Relaxed structures: Ca4As2BrI

In Ca4As2BrI, a fraction x of the Br atoms was replaced by Cl. Every composition used one cell of 16 atoms with 2 of these sites, and the atoms and the lattice relaxed.

Ca4As2BrI (R-3m), relaxed in HSE06 (VASP):
{"group": "R-3m", "cell": {"a": 4.362, "c": 43.663}, "sites": [["As", "6c", 0, 0, 0.2473], ["Br", "3b", 0, 0, 0.5], ["Ca", "6c", 0, 0, 0.1193], ["Ca", "6c", 0, 0, 0.3862], ["I", "3a", 0, 0, 0]]}

Ca8As4BrClI2 (P2/m), relaxed in PBEsol (Quantum ESPRESSO) (doubtful: it relaxed to a cell whose proportions differ from the given one's by over 8%):
{"group": "P2/m", "cell": {"a": 7.428, "b": 4.289, "c": 14.363, "beta": 99.92}, "sites": [["As", "2m", 0.2462, 0, 0.7398], ["As", "2n", 0.2536, 0.5, 0.2622], ["Br", "1g", 0.5, 0, 0.5], ["Ca", "2m", 0.1183, 0, 0.365], ["Ca", "2m", 0.385, 0, 0.1591], ["Ca", "2n", 0.1126, 0.5, 0.8418], ["Ca", "2n", 0.3755, 0.5, 0.6367], ["Cl", "1f", 0, 0.5, 0.5], ["I", "1a", 0, 0, 0], ["I", "1e", 0.5, 0.5, 0]]}

Ca8As4BrClI2 (P2/m), relaxed in r2SCAN (VASP):
{"group": "P2/m", "cell": {"a": 7.525, "b": 4.345, "c": 14.58, "beta": 99.9}, "sites": [["As", "2m", 0.2462, 0, 0.7395], ["As", "2n", 0.2535, 0.5, 0.2622], ["Br", "1g", 0.5, 0, 0.5], ["Ca", "2m", 0.1181, 0, 0.364], ["Ca", "2m", 0.3854, 0, 0.1603], ["Ca", "2n", 0.1125, 0.5, 0.8406], ["Ca", "2n", 0.3764, 0.5, 0.6377], ["Cl", "1f", 0, 0.5, 0.5], ["I", "1a", 0, 0, 0], ["I", "1e", 0.5, 0.5, 0]]}

Ca4As2ClI (C2/m), relaxed in HSE06 (VASP):
{"group": "C2/m", "cell": {"a": 7.52, "b": 4.343, "c": 14.492, "beta": 99.96}, "sites": [["As", "4i", 0.2453, 0, 0.7362], ["Ca", "4i", 0.1126, 0.5, 0.838], ["Ca", "4i", 0.1222, 0, 0.366], ["Cl", "2d", 0, 0.5, 0.5], ["I", "2a", 0, 0, 0]]}

Ca4As2ClI (C2/m), relaxed in PBEsol (Quantum ESPRESSO) (doubtful: it relaxed to a cell whose proportions differ from the given one's by over 8%):
{"group": "C2/m", "cell": {"a": 7.409, "b": 4.279, "c": 14.21, "beta": 100.01}, "sites": [["As", "4i", 0.2451, 0, 0.7355], ["Ca", "4i", 0.1131, 0.5, 0.8394], ["Ca", "4i", 0.1231, 0, 0.3689], ["Cl", "2d", 0, 0.5, 0.5], ["I", "2a", 0, 0, 0]]}

Ca4As2ClI (C2/m), relaxed in r2SCAN (VASP):
{"group": "C2/m", "cell": {"a": 7.507, "b": 4.335, "c": 14.422, "beta": 100.0}, "sites": [["As", "4i", 0.2451, 0, 0.7353], ["Ca", "4i", 0.1128, 0.5, 0.8382], ["Ca", "4i", 0.1226, 0, 0.3678], ["Cl", "2d", 0, 0.5, 0.5], ["I", "2a", 0, 0, 0]]}
